Relaxed structures from a DFT study of Cr on Al's site at the coherent twin boundary on (111) in Al3Sc (Pm-3m)

They can include metastable forms and reference structures, such as a clean host or a free molecule. Learned potentials proposed many of the starting structures, and made any amorphous part.

A guest at one site (Al125CrSc42, net moment 4 μB), relaxed in r2SCAN:
168
Lattice="8.6692 -5.0052 0 0 10.0104 0 0 0 32.9508" pbc="T T T"
Sc 5.782 -3.336 1.23
Al 8.668 -3.339 1.235
Al 4.338 -0.83 1.235
Al 7.221 -0.829 1.227
Sc 2.868 1.656 1.19
Al 1.45 4.171 1.235
Al 7.226 4.172 1.233
Sc 0.002 6.676 1.23
Al 2.893 6.668 1.227
Al 1.442 9.176 1.235
Al 5.758 1.683 1.274
Al 4.337 4.145 1.274
Al 7.231 -2.52 3.595
Sc 0 0 3.603
Al 2.913 0.044 3.595
Sc 5.804 -0.044 3.604
Al 8.668 0.002 3.595
Al 1.495 2.501 3.595
Cr 4.335 2.503 3.593
Al 7.174 2.503 3.597
Sc 2.864 5.048 3.604
Al 5.754 4.961 3.597
Al 1.433 7.522 3.595
Al 4.336 7.506 3.595
Al 7.222 -4.17 5.946
Al 7.219 0.833 5.948
Al 4.332 0.862 5.909
Al 2.912 3.32 5.909
Al 4.331 5.835 5.948
Al 0 8.34 5.946
Al 5.777 -1.666 5.956
Sc 8.667 -1.671 5.964
Al 1.442 0.832 5.951
Sc 5.798 3.348 6.014
Al 1.445 5.836 5.956
Sc 2.887 8.341 5.964
Al 1.376 -0.792 8.295
Al 4.405 -0.792 8.288
Al 7.152 -0.798 8.298
Al 0.002 1.588 8.295
Al 5.776 1.574 8.291
Sc 2.89 1.668 8.293
Sc 8.665 1.667 8.294
Al 1.517 4.211 8.288
Al 4.251 4.215 8.291
Al 7.307 4.218 8.299
Al 2.885 6.593 8.298
Sc 5.776 6.671 8.294
Al 7.224 -4.171 10.637
Sc 2.89 -1.668 10.625
Al 5.779 -1.671 10.636
Al 1.446 0.835 10.637
Al 4.334 0.833 10.636
Al 7.225 0.834 10.637
Sc 0 3.337 10.625
Al 2.889 3.337 10.636
Sc 5.779 3.336 10.615
Al 1.442 5.84 10.636
Al 4.335 5.84 10.637
Al 0 8.342 10.637
Al 7.221 -2.504 12.99
Sc 0 0 12.983
Al 2.89 0.002 12.99
Sc 5.779 -0.001 12.983
Al 8.668 0.003 12.99
Al 1.447 2.502 12.99
Al 4.333 2.502 12.988
Al 7.224 2.503 12.989
Sc 2.889 5.005 12.983
Al 5.78 5.005 12.989
Al 1.442 7.506 12.99
Al 4.337 7.506 12.99
Al 5.779 1.668 15.349
Al 4.334 4.171 15.349
Al 7.225 4.171 15.349
Sc 5.779 -3.337 15.353
Al 1.443 -0.833 15.351
Al 4.335 -0.834 15.35
Al 7.223 -0.833 15.35
Al 0 1.667 15.351
Sc 2.889 1.668 15.353
Al 1.445 4.171 15.35
Sc 0 6.674 15.353
Al 2.89 6.672 15.35
Al 7.226 -4.172 17.71
Sc 2.89 -1.668 17.708
Al 5.78 -1.667 17.71
Al 1.444 0.833 17.71
Al 4.336 0.834 17.711
Al 7.224 0.834 17.71
Sc 0 3.337 17.708
Al 2.89 3.338 17.711
Sc 5.779 3.337 17.707
Al 1.446 5.839 17.71
Al 4.334 5.839 17.71
Al 0 8.343 17.71
Al 4.334 -2.501 20.07
Al 7.227 -2.502 20.07
Sc 0 0 20.078
Al 2.89 -0.001 20.071
Sc 5.78 0 20.078
Al 1.444 2.504 20.071
Al 4.337 2.504 20.07
Al 7.223 2.504 20.07
Al 0.001 5.004 20.07
Sc 2.89 5.006 20.078
Al 5.78 5.004 20.07
Al 1.447 7.509 20.07
Sc 5.781 -3.336 22.438
Al 1.447 -0.834 22.422
Al 4.334 -0.834 22.422
Al 7.227 -0.834 22.422
Al 0.001 1.67 22.422
Sc 2.891 1.669 22.439
Al 5.781 1.671 22.422
Al 1.445 4.171 22.422
Al 4.337 4.171 22.422
Al 7.224 4.171 22.422
Sc 0.001 6.674 22.438
Al 2.891 6.676 22.422
Al 7.298 -4.213 24.766
Sc 2.891 -1.668 24.766
Al 5.78 -1.584 24.766
Al 1.373 0.793 24.766
Al 4.409 0.793 24.766
Al 7.152 0.793 24.766
Sc 0.001 3.337 24.766
Sc 5.78 3.337 24.765
Al 2.891 3.422 24.766
Al 1.519 5.798 24.766
Al 4.263 5.798 24.766
Al 0.001 8.427 24.766
Sc 5.781 -3.336 27.092
Al 1.448 -0.834 27.109
Al 4.334 -0.835 27.11
Al 7.226 -0.834 27.111
Al 0.001 1.671 27.109
Sc 2.89 1.669 27.092
Al 5.78 1.671 27.111
Al 1.444 4.171 27.11
Al 4.337 4.17 27.111
Al 7.224 4.171 27.11
Sc 0.001 6.674 27.092
Al 2.891 6.675 27.111
Al 4.335 -2.502 29.462
Al 7.226 -2.501 29.461
Sc 0 0 29.451
Al 2.89 -0.003 29.46
Sc 5.781 0.001 29.455
Al 1.442 2.504 29.46
Al 4.337 2.504 29.462
Al 7.224 2.504 29.462
Al 0 5.005 29.462
Sc 2.892 5.006 29.455
Al 5.78 5.004 29.462
Al 1.447 7.508 29.461
Al 7.224 -4.172 31.821
Sc 2.892 -1.669 31.825
Al 5.781 -1.67 31.819
Al 1.438 0.83 31.813
Al 4.341 0.833 31.823
Al 7.22 0.837 31.829
Sc 0.001 3.339 31.825
Al 2.892 3.343 31.823
Sc 5.78 3.337 31.825
Al 1.444 5.842 31.819
Al 4.335 5.834 31.829
Al -0.001 8.342 31.821

A guest at one site (Al125CrSc42, net moment 3.9 μB), relaxed in r2SCAN:
168
Lattice="8.6692 -5.0052 0 0 10.0104 0 0 0 32.9508" pbc="T T T"
Sc 5.776 -3.335 1.228
Al 8.667 -3.335 1.233
Al 1.443 -0.833 1.231
Al 4.332 -0.833 1.233
Al 7.222 -0.833 1.231
Sc 2.886 1.67 1.228
Al 5.778 1.667 1.228
Al 1.443 4.172 1.231
Al 4.332 4.173 1.228
Al 7.225 4.173 1.228
Sc 0 6.674 1.223
Al 2.888 6.674 1.231
Al 7.225 -2.498 3.59
Al 2.886 -0.003 3.59
Sc 5.777 0.003 3.599
Al 1.448 2.504 3.599
Al 4.324 2.5 3.587
Al 7.233 2.498 3.576
Al 0.002 5.006 3.59
Sc 2.889 5.006 3.592
Al 5.776 5.016 3.587
Sc 8.665 5.006 3.599
Al 1.446 7.506 3.59
Al 4.335 7.504 3.599
Al 7.219 -4.167 5.944
Al 5.778 -1.669 5.938
Al 1.445 0.836 5.938
Al 4.329 0.837 5.944
Al 7.231 0.837 5.948
Sc 5.797 3.326 5.903
Al 1.455 5.833 5.942
Al 0 8.335 5.948
Sc 0 3.342 5.972
Al 2.915 3.349 5.982
Al 4.337 5.811 5.982
Sc 2.886 8.339 5.972
Al 8.661 -3.43 8.292
Sc 5.803 -3.283 8.292
Al 4.412 -0.78 8.292
Al 7.158 -0.769 8.292
Sc 2.855 1.621 8.292
Al 5.762 1.633 8.292
Cr 4.373 4.149 8.292
Al 1.597 4.198 8.292
Al 7.247 4.204 8.292
Al 2.942 6.528 8.292
Sc 0.037 6.652 8.292
Al 1.355 9.201 8.292
Al 7.219 -4.167 10.639
Al 5.778 -1.669 10.645
Al 1.445 0.836 10.645
Al 4.329 0.837 10.639
Al 7.231 0.837 10.635
Sc 0 3.342 10.611
Al 2.915 3.349 10.601
Al 1.455 5.833 10.641
Al 4.337 5.811 10.601
Al 0 8.335 10.635
Sc 2.886 8.339 10.611
Sc 5.797 3.326 10.68
Al 7.225 -2.498 12.993
Al 2.886 -0.003 12.993
Sc 5.777 0.003 12.984
Al 1.448 2.504 12.984
Al 4.324 2.5 12.996
Al 7.233 2.498 13.007
Al 0.002 5.006 12.993
Sc 2.889 5.006 12.991
Al 5.776 5.016 12.996
Sc 8.665 5.006 12.984
Al 1.446 7.506 12.993
Al 4.335 7.504 12.984
Sc 5.776 -3.335 15.355
Al 8.667 -3.335 15.351
Al 1.443 -0.833 15.352
Al 4.332 -0.833 15.351
Al 7.222 -0.833 15.352
Sc 2.886 1.67 15.355
Al 5.778 1.667 15.355
Al 1.443 4.172 15.352
Al 4.332 4.173 15.355
Al 7.225 4.173 15.355
Sc 0 6.674 15.36
Al 2.888 6.674 15.352
Al 7.223 -4.17 17.713
Sc 2.887 -1.667 17.711
Al 5.777 -1.666 17.712
Sc 8.667 -1.667 17.711
Al 1.442 0.835 17.712
Al 4.333 0.835 17.713
Al 7.221 0.835 17.714
Al 2.888 3.339 17.712
Sc 5.778 3.338 17.713
Al 8.667 3.339 17.714
Al 1.443 5.84 17.714
Al 4.331 5.84 17.712
Sc 8.667 -5.003 20.08
Al 4.331 -2.5 20.072
Al 7.223 -2.501 20.072
Al 2.887 0 20.072
Sc 5.777 0.001 20.08
Al 8.667 0 20.072
Al 1.441 2.505 20.072
Al 4.333 2.505 20.073
Al 7.22 2.505 20.073
Sc 2.887 5.007 20.08
Al 5.777 5.005 20.073
Al 1.443 7.51 20.072
Sc 5.777 -3.335 22.44
Al 8.666 -3.334 22.423
Al 1.443 -0.833 22.423
Al 4.331 -0.833 22.423
Al 7.223 -0.833 22.423
Sc 2.887 1.67 22.44
Al 5.777 1.672 22.423
Sc 8.667 1.67 22.44
Al 1.441 4.171 22.423
Al 4.333 4.172 22.423
Al 7.22 4.171 22.423
Al 2.887 6.677 22.423
Al 7.294 -4.212 24.767
Sc 2.887 -1.667 24.767
Sc 8.667 -1.667 24.767
Al 5.777 -1.584 24.767
Al 1.37 0.794 24.767
Al 4.405 0.794 24.767
Al 7.149 0.794 24.767
Sc 5.777 3.338 24.767
Al 2.887 3.422 24.767
Al 8.666 3.422 24.767
Al 1.515 5.799 24.767
Al 4.259 5.799 24.767
Sc 5.777 -3.335 27.094
Al 8.666 -3.334 27.111
Al 1.443 -0.833 27.11
Al 4.331 -0.833 27.111
Al 7.223 -0.833 27.11
Sc 2.887 1.67 27.094
Al 5.777 1.672 27.111
Sc 8.667 1.67 27.094
Al 1.441 4.171 27.111
Al 4.333 4.172 27.111
Al 7.22 4.171 27.111
Al 2.887 6.677 27.111
Sc 8.667 -5.003 29.454
Al 4.331 -2.5 29.462
Al 7.223 -2.501 29.462
Al 2.887 0 29.462
Sc 5.777 0.001 29.454
Al 8.667 0 29.462
Al 1.441 2.505 29.462
Al 4.333 2.505 29.461
Al 7.22 2.505 29.461
Sc 2.887 5.007 29.454
Al 5.777 5.005 29.461
Al 1.443 7.51 29.462
Al 7.223 -4.17 31.821
Sc 2.887 -1.667 31.823
Al 5.777 -1.666 31.822
Sc 8.667 -1.667 31.823
Al 1.442 0.835 31.822
Al 4.333 0.835 31.821
Al 7.221 0.835 31.82
Al 2.888 3.339 31.822
Sc 5.778 3.338 31.821
Al 8.667 3.339 31.82
Al 1.443 5.84 31.82
Al 4.331 5.84 31.822

A guest at one site (Al125CrSc42, net moment 3.9 μB), relaxed in r2SCAN:
168
Lattice="8.6692 -5.0052 0 0 10.0104 0 0 0 32.9508" pbc="T T T"
Sc 5.78 -3.334 1.227
Al 1.448 -0.835 1.231
Al 4.33 -0.831 1.237
Al 7.22 -0.831 1.228
Al 0.001 1.672 1.231
Sc 2.889 1.668 1.231
Al 5.778 1.666 1.229
Al 1.445 4.166 1.237
Al 4.332 4.171 1.229
Al 7.22 4.169 1.223
Sc 0.002 6.672 1.227
Al 2.89 6.668 1.228
Al 4.334 -2.501 3.585
Al 7.225 -2.503 3.592
Al 2.864 0.017 3.636
Sc 5.779 0.002 3.601
Al 1.447 2.472 3.636
Al 4.336 2.503 3.589
Al 7.224 2.502 3.592
Al 0.001 5.004 3.585
Sc 2.891 5.004 3.601
Al 5.779 5.005 3.592
Sc 8.647 4.993 3.558
Al 1.445 7.509 3.592
Al 7.273 -4.171 5.945
Al 5.779 -1.671 5.945
Al 4.284 0.835 5.945
Al 7.216 0.85 5.945
Al 2.865 3.292 5.945
Al 1.442 5.84 5.945
Al 4.344 5.825 5.945
Al 0.024 8.384 5.945
Sc 8.644 -1.625 5.962
Cr 1.44 0.831 5.966
Sc 5.78 3.337 5.961
Sc 2.914 8.298 5.962
Al 1.389 -0.776 8.261
Al 4.402 -0.792 8.292
Al 7.149 -0.794 8.298
Al 0.023 1.591 8.261
Al 5.78 1.589 8.29
Sc 2.91 1.68 8.328
Sc 8.666 1.666 8.29
Al 1.515 4.209 8.292
Al 4.266 4.211 8.29
Al 7.294 4.211 8.294
Al 2.887 6.589 8.298
Sc 5.776 6.672 8.29
Al 7.232 -4.173 10.626
Sc 2.89 -1.666 10.623
Al 5.781 -1.672 10.636
Al 1.442 0.832 10.638
Al 4.338 0.835 10.647
Al 7.226 0.834 10.638
Sc 0.002 3.336 10.623
Al 2.892 3.339 10.647
Sc 5.779 3.336 10.629
Al 1.443 5.843 10.636
Al 4.336 5.841 10.638
Al 0.002 8.349 10.626
Al 4.336 -2.503 12.993
Al 7.225 -2.504 12.992
Al 2.89 0.001 12.993
Sc 5.782 -0.001 12.985
Al 1.446 2.502 12.993
Al 4.337 2.504 12.997
Al 7.228 2.502 12.992
Al 0.001 5.006 12.993
Sc 2.89 5.008 12.985
Al 5.781 5.008 12.992
Sc 8.668 5.005 12.982
Al 1.444 7.509 12.992
Sc 5.78 -3.336 15.355
Al 1.445 -0.833 15.352
Al 4.336 -0.833 15.352
Al 7.224 -0.834 15.352
Al 0.001 1.668 15.352
Sc 2.89 1.669 15.356
Al 5.78 1.668 15.352
Al 1.446 4.171 15.352
Al 4.335 4.172 15.352
Al 7.226 4.172 15.353
Sc 0.001 6.674 15.355
Al 2.89 6.673 15.352
Al 7.226 -4.172 17.711
Sc 2.89 -1.669 17.71
Al 5.78 -1.667 17.712
Al 1.444 0.834 17.712
Al 4.335 0.834 17.712
Al 7.224 0.834 17.712
Sc 0 3.337 17.71
Al 2.889 3.337 17.712
Sc 5.779 3.337 17.71
Al 1.446 5.839 17.712
Al 4.334 5.839 17.712
Al 0 8.344 17.711
Al 4.332 -2.501 20.072
Al 7.225 -2.502 20.071
Sc -0.001 0 20.079
Al 2.889 -0.002 20.072
Sc 5.779 0 20.079
Al 1.443 2.503 20.072
Al 4.335 2.503 20.071
Al 7.223 2.503 20.072
Al 0 5.002 20.072
Sc 2.889 5.005 20.079
Al 5.779 5.003 20.072
Al 1.446 7.508 20.071
Sc 5.779 -3.337 22.439
Al 1.446 -0.835 22.422
Al 4.333 -0.835 22.422
Al 7.226 -0.836 22.422
Al 0 1.67 22.422
Sc 2.889 1.668 22.439
Al 5.779 1.669 22.423
Al 1.443 4.17 22.422
Al 4.335 4.17 22.423
Al 7.223 4.17 22.422
Sc -0.001 6.673 22.439
Al 2.889 6.675 22.422
Al 7.297 -4.213 24.766
Sc 2.89 -1.669 24.766
Al 5.78 -1.585 24.766
Al 1.372 0.792 24.766
Al 4.407 0.792 24.766
Al 7.152 0.792 24.766
Sc 0 3.337 24.766
Sc 5.779 3.336 24.766
Al 2.889 3.42 24.766
Al 1.517 5.798 24.766
Al 4.262 5.797 24.766
Al 0 8.426 24.766
Sc 5.78 -3.337 27.093
Al 1.446 -0.835 27.11
Al 4.333 -0.835 27.11
Al 7.226 -0.836 27.11
Al 0 1.67 27.11
Sc 2.89 1.668 27.094
Al 5.78 1.67 27.11
Al 1.443 4.17 27.11
Al 4.336 4.17 27.11
Al 7.224 4.171 27.109
Sc 0 6.674 27.093
Al 2.889 6.675 27.11
Al 4.333 -2.502 29.462
Al 7.226 -2.502 29.462
Sc 0 0 29.451
Al 2.889 -0.002 29.462
Sc 5.779 0.001 29.453
Al 1.443 2.503 29.462
Al 4.335 2.503 29.462
Al 7.223 2.504 29.46
Al 0 5.003 29.462
Sc 2.89 5.005 29.453
Al 5.78 5.004 29.46
Al 1.446 7.509 29.462
Al 7.224 -4.171 31.819
Sc 2.891 -1.668 31.824
Al 5.779 -1.666 31.822
Al 1.444 0.834 31.822
Al 4.335 0.833 31.822
Al 7.224 0.834 31.82
Sc 0 3.338 31.824
Al 2.889 3.338 31.822
Sc 5.779 3.337 31.821
Al 1.447 5.837 31.822
Al 4.334 5.839 31.82
Al 0 8.342 31.819

A guest at one site (Al125CrSc42, net moment 4 μB), relaxed in r2SCAN:
168
Lattice="8.6692 -5.0052 0 0 10.0104 0 0 0 32.9508" pbc="T T T"
Al 8.644 -3.383 1.232
Sc 5.754 -3.294 1.231
Al 4.327 -0.818 1.233
Al 7.222 -0.834 1.234
Sc 2.889 1.668 1.231
Al 5.803 1.71 1.235
Al 1.455 4.156 1.233
Al 4.382 4.17 1.235
Cr 7.223 4.17 1.231
Sc 0.024 6.63 1.231
Al 2.889 6.672 1.234
Al 1.392 9.177 1.232
Al 7.221 -2.508 3.593
Sc 0.022 0.013 3.642
Al 2.891 0.003 3.594
Sc 5.776 -0.001 3.603
Al 8.666 0.005 3.601
Al 1.448 2.502 3.594
Al 4.331 2.5 3.597
Al 7.223 2.53 3.554
Sc 2.887 5.003 3.603
Al 5.803 4.991 3.554
Al 1.439 7.507 3.593
Al 4.338 7.503 3.601
Al 7.225 0.84 5.943
Al 8.667 3.332 5.948
Al 4.34 5.837 5.943
Al 7.219 5.84 5.948
Al 5.778 -1.667 5.952
Sc 8.667 -1.668 5.965
Al 1.451 0.838 5.959
Al 4.334 0.836 5.95
Al 2.891 3.336 5.95
Sc 5.78 3.337 5.964
Al 1.445 5.838 5.952
Sc 2.889 8.34 5.965
Al 1.374 -0.793 8.296
Al 4.407 -0.793 8.294
Al 7.153 -0.792 8.293
Al 0.001 1.586 8.296
Al 5.78 1.586 8.293
Sc 2.89 1.669 8.298
Sc 8.668 1.669 8.293
Al 1.516 4.213 8.294
Al 4.263 4.212 8.293
Al 7.296 4.213 8.294
Al 2.89 6.591 8.293
Sc 5.779 6.672 8.293
Al 7.224 -4.17 10.638
Sc 2.89 -1.668 10.623
Al 5.78 -1.669 10.637
Al 1.446 0.835 10.64
Al 4.335 0.835 10.639
Al 7.225 0.835 10.638
Sc 0.001 3.337 10.623
Al 2.891 3.337 10.639
Sc 5.78 3.337 10.623
Al 1.445 5.84 10.637
Al 4.336 5.84 10.638
Al 0.001 8.342 10.638
Al 4.338 -2.503 12.989
Al 7.224 -2.503 12.99
Sc 0.001 0 12.983
Al 2.891 0.002 12.991
Sc 5.781 0 12.983
Al 1.447 2.502 12.991
Al 4.334 2.502 12.99
Al 7.226 2.502 12.99
Al 0.001 5.008 12.989
Sc 2.891 5.006 12.983
Al 5.78 5.007 12.99
Al 1.444 7.507 12.99
Al 1.445 -0.833 15.35
Al 0.001 1.668 15.35
Sc 5.781 -3.336 15.353
Al 4.337 -0.833 15.35
Al 7.224 -0.833 15.35
Sc 2.89 1.669 15.353
Al 5.781 1.667 15.35
Al 1.447 4.172 15.35
Al 4.334 4.172 15.35
Al 7.226 4.172 15.35
Sc 0.001 6.674 15.353
Al 2.891 6.673 15.35
Al 7.226 -4.171 17.71
Sc 2.891 -1.668 17.707
Al 5.78 -1.667 17.71
Al 1.445 0.834 17.71
Al 4.337 0.834 17.71
Al 7.224 0.834 17.71
Sc 0.001 3.337 17.707
Al 2.89 3.339 17.71
Sc 5.78 3.337 17.708
Al 1.447 5.839 17.71
Al 4.334 5.839 17.71
Al 0.001 8.343 17.71
Al 4.333 -2.502 20.07
Al 7.226 -2.502 20.07
Sc 0 0 20.077
Al 2.89 -0.002 20.07
Sc 5.78 0 20.077
Al 1.444 2.504 20.07
Al 4.336 2.504 20.07
Al 7.223 2.504 20.07
Al 0 5.004 20.07
Sc 2.89 5.005 20.077
Al 5.78 5.004 20.07
Al 1.447 7.509 20.07
Sc 5.779 -3.337 22.438
Al 1.446 -0.835 22.421
Al 4.334 -0.835 22.42
Al 7.226 -0.835 22.421
Al 0 1.67 22.421
Sc 2.889 1.668 22.438
Al 5.779 1.67 22.421
Al 1.443 4.171 22.42
Al 4.336 4.17 22.421
Al 7.223 4.17 22.421
Sc 0 6.673 22.438
Al 2.89 6.675 22.421
Al 7.296 -4.213 24.766
Sc 2.889 -1.668 24.763
Al 5.779 -1.586 24.766
Al 1.371 0.792 24.765
Al 4.408 0.792 24.765
Al 7.152 0.792 24.766
Sc 0 3.336 24.763
Sc 5.779 3.337 24.763
Al 2.89 3.422 24.765
Al 1.516 5.798 24.766
Al 4.262 5.798 24.766
Al 0 8.425 24.766
Sc 5.781 -3.336 27.094
Al 1.447 -0.836 27.11
Al 4.333 -0.836 27.108
Al 7.227 -0.837 27.11
Al -0.001 1.671 27.11
Sc 2.889 1.668 27.089
Al 5.779 1.668 27.107
Al 1.443 4.171 27.108
Al 4.334 4.171 27.107
Al 7.223 4.17 27.109
Sc 0.001 6.674 27.094
Al 2.889 6.677 27.11
Al 4.33 -2.499 29.458
Al 7.226 -2.507 29.468
Al 2.888 -0.004 29.46
Sc 5.781 -0.001 29.454
Al 1.441 2.503 29.46
Al 4.329 2.499 29.453
Al 7.228 2.502 29.462
Al 0.001 4.999 29.458
Sc 2.89 5.007 29.454
Al 5.781 5.009 29.462
Sc 8.668 5.004 29.454
Al 1.442 7.511 29.468
Sc 2.891 -1.667 31.825
Al 5.781 -1.671 31.817
Al 1.445 0.834 31.82
Al 4.333 0.833 31.824
Al 7.225 0.837 31.825
Sc 0.002 3.337 31.825
Al 2.888 3.336 31.824
Sc 5.757 3.324 31.785
Al 1.444 5.842 31.817
Al 4.337 5.838 31.825
Al 8.646 3.352 31.863
Al 7.226 5.812 31.863
